Relaxed crystal structures

GeTe (P213), relaxed in r2SCAN:
{"group": "P2_13", "cell": {"a": 12.075}, "sites": [["Ge", "4a", 0.0096, 0.0096, 0.0096], ["Ge", "4a", 0.4897, 0.4897, 0.4897], ["Ge", "12b", 0.0152, 0.2621, 0.2598], ["Ge", "12b", 0.5145, 0.2393, 0.2399], ["Te", "4a", 0.2505, 0.2505, 0.2505], ["Te", "4a", 0.7508, 0.7508, 0.7508], ["Te", "12b", 0.2442, 0.9983, 0.9967], ["Te", "12b", 0.7446, -0.0002, 0.9951]]}

GeTe (P213), no spin, relaxed in r2SCAN:
{"group": "P2_13", "cell": {"a": 12.087}, "sites": [["Te", "4a", -0.0015, -0.0015, -0.0015], ["Te", "4a", 0.5017, 0.5017, 0.5017], ["Te", "12b", 0.0064, 0.2518, 0.2562], ["Te", "12b", 0.5041, 0.2498, 0.2443], ["Ge", "4a", 0.2407, 0.2407, 0.2407], ["Ge", "4a", 0.7586, 0.7586, 0.7586], ["Ge", "12b", 0.2323, 0.9911, 0.9863], ["Ge", "12b", 0.7324, 0.0069, 0.9842]]}

SnSe (P213), relaxed in r2SCAN:
{"group": "P2_13", "cell": {"a": 12.24}, "sites": [["Sn", "4a", 0.9818, 0.9818, 0.9818], ["Sn", "4a", 0.5289, 0.5289, 0.5289], ["Sn", "12b", 0.9829, 0.2292, 0.2351], ["Sn", "12b", 0.4821, 0.2325, 0.2627], ["Se", "4a", 0.2047, 0.2047, 0.2047], ["Se", "4a", 0.7935, 0.7935, 0.7935], ["Se", "12b", 0.2035, 0.9522, 1.0071], ["Se", "12b", 0.6965, 0.0434, 0.9868]]}

SnSe (P213), relaxed in PBEsol:
{"group": "P2_13", "cell": {"a": 11.884}, "sites": [["Sn", "4a", 0.9732, 0.9732, 0.9732], ["Sn", "4a", 0.5275, 0.5275, 0.5275], ["Sn", "12b", 0.9791, 0.2312, 0.2207], ["Sn", "12b", 0.4879, 0.2717, 0.2794], ["Se", "4a", 0.2088, 0.2088, 0.2088], ["Se", "4a", 0.7871, 0.7871, 0.7871], ["Se", "12b", 0.2061, 0.9521, 0.9964], ["Se", "12b", 0.705, 0.0481, 0.9988]]}

SnSe (P213), no spin, relaxed in r2SCAN:
{"group": "P2_13", "cell": {"a": 12.28}, "sites": [["Sn", "4a", 0.9757, 0.9757, 0.9757], ["Sn", "4a", 0.5265, 0.5265, 0.5265], ["Sn", "12b", 0.9812, 0.2261, 0.2203], ["Sn", "12b", 0.4977, 0.2815, 0.2804], ["Se", "4a", 0.2021, 0.2021, 0.2021], ["Se", "4a", 0.7883, 0.7883, 0.7883], ["Se", "12b", 0.1968, 0.9433, 1.0055], ["Se", "12b", 0.6957, 0.0566, 1.0027]]}

SnTe (P213), relaxed in r2SCAN:
{"group": "P2_13", "cell": {"a": 13.01}, "sites": [["Sn", "4a", 0.9734, 0.9734, 0.9734], ["Sn", "4a", 0.528, 0.528, 0.528], ["Sn", "12b", 0.9771, 0.2183, 0.217], ["Sn", "12b", 0.4942, 0.2829, 0.2853], ["Te", "4a", 0.2021, 0.2021, 0.2021], ["Te", "4a", 0.7896, 0.7896, 0.7896], ["Te", "12b", 0.1997, 0.9441, -0.0061], ["Te", "12b", 0.6977, 0.0553, -0.0011]]}

SnPo (P213), relaxed in r2SCAN:
{"group": "P2_13", "cell": {"a": 13.252}, "sites": [["Sn", "4a", 0.9702, 0.9702, 0.9702], ["Sn", "4a", 0.5304, 0.5304, 0.5304], ["Sn", "12b", 0.9722, 0.2092, 0.2131], ["Sn", "12b", 0.4912, 0.2871, 0.2897], ["Po", "4a", 0.2003, 0.2003, 0.2003], ["Po", "4a", 0.7902, 0.7902, 0.7902], ["Po", "12b", 0.2006, 0.9428, 0.9817], ["Po", "12b", 0.6979, 0.0573, 0.9944]]}

SnTe (P213), relaxed in HSEsol:
{"group": "P2_13", "cell": {"a": 12.612}, "sites": [["Sn", "4a", 0.9708, 0.9708, 0.9708], ["Sn", "4a", 0.5336, 0.5336, 0.5336], ["Sn", "12b", 0.9722, 0.2265, 0.2171], ["Sn", "12b", 0.4874, 0.2817, 0.2896], ["Te", "4a", 0.2006, 0.2006, 0.2006], ["Te", "4a", 0.7915, 0.7915, 0.7915], ["Te", "12b", 0.2011, 0.9427, 0.9961], ["Te", "12b", 0.6976, 0.0542, 0.9956]]}

SnTe (Pnma), relaxed in r2SCAN:
{"group": "Pnma", "cell": {"a": 12.433, "b": 4.431, "c": 4.891}, "sites": [["Sn", "4c", 0.1221, 0.25, 0.1046], ["Te", "4c", 0.3565, 0.25, 0.0098]]}

PbTe (P63/mmc), relaxed in r2SCAN:
{"group": "P6_3/mmc", "cell": {"a": 4.591, "c": 23.056}, "sites": [["Pb", "2a", 0, 0, 0], ["Pb", "4f", "1/3", "2/3", 0.665], ["Te", "4f", "1/3", "2/3", 0.0826], ["Te", "2b", 0, 0, 0.25]]}

SnTe (P63mc), relaxed in HSEsol:
{"group": "P6_3mc", "cell": {"a": 4.389, "c": 22.839}, "sites": [["Sn", "2a", 0, 0, 0.012], ["Sn", "2b", "1/3", "2/3", 0.6758], ["Sn", "2b", "1/3", "2/3", 0.847], ["Te", "2b", "1/3", "2/3", 0.084], ["Te", "2b", "1/3", "2/3", 0.4198], ["Te", "2a", 0, 0, 0.2486]]}

SnSe (P-43m), no spin, relaxed in r2SCAN:
{"group": "P-43m", "cell": {"a": 6.063}, "sites": [["Sn", "4e", 0.2384, 0.2384, 0.2384], ["Se", "4e", 0.761, 0.761, 0.761]]}

GeTe (P213), no spin, relaxed in r2SCAN:
{"group": "P2_13", "cell": {"a": 12.46}, "sites": [["Ge", "4a", 0.9753, 0.9753, 0.9753], ["Ge", "4a", 0.5247, 0.5247, 0.5247], ["Ge", "12b", 0.9805, 0.2079, 0.2211], ["Ge", "12b", 0.5034, 0.2868, 0.2825], ["Te", "4a", 0.1992, 0.1992, 0.1992], ["Te", "4a", 0.7864, 0.7864, 0.7864], ["Te", "12b", 0.1956, 0.9417, 0.9917], ["Te", "12b", 0.6936, 0.0577, 0.0003]]}

GeSe (P213), relaxed in r2SCAN:
{"group": "P2_13", "cell": {"a": 11.701}, "sites": [["Ge", "4a", 0.976, 0.976, 0.976], ["Ge", "4a", 0.5262, 0.5262, 0.5262], ["Ge", "12b", 0.9817, 0.2154, 0.2201], ["Ge", "12b", 0.5055, 0.2894, 0.282], ["Se", "4a", 0.1968, 0.1968, 0.1968], ["Se", "4a", 0.788, 0.788, 0.788], ["Se", "12b", 0.1909, 0.9378, 0.0035], ["Se", "12b", 0.6892, 0.0621, 0.0021]]}

SnSe (Pnma), relaxed in r2SCAN:
{"group": "Pnma", "cell": {"a": 8.803, "b": 4.1, "c": 6.218}, "sites": [["Sn", "4c", 0.3788, 0.25, 0.6742], ["Se", "4c", 0.3298, 0.25, 0.1154]]}

SnSe (Pbca), relaxed in r2SCAN:
{"group": "Pbca", "cell": {"a": 6.227, "b": 6.221, "c": 12.229}, "sites": [["Sn", "8c", 0.0196, 0.1642, 0.3706], ["Se", "8c", 0.0391, 0.611, 0.3504]]}
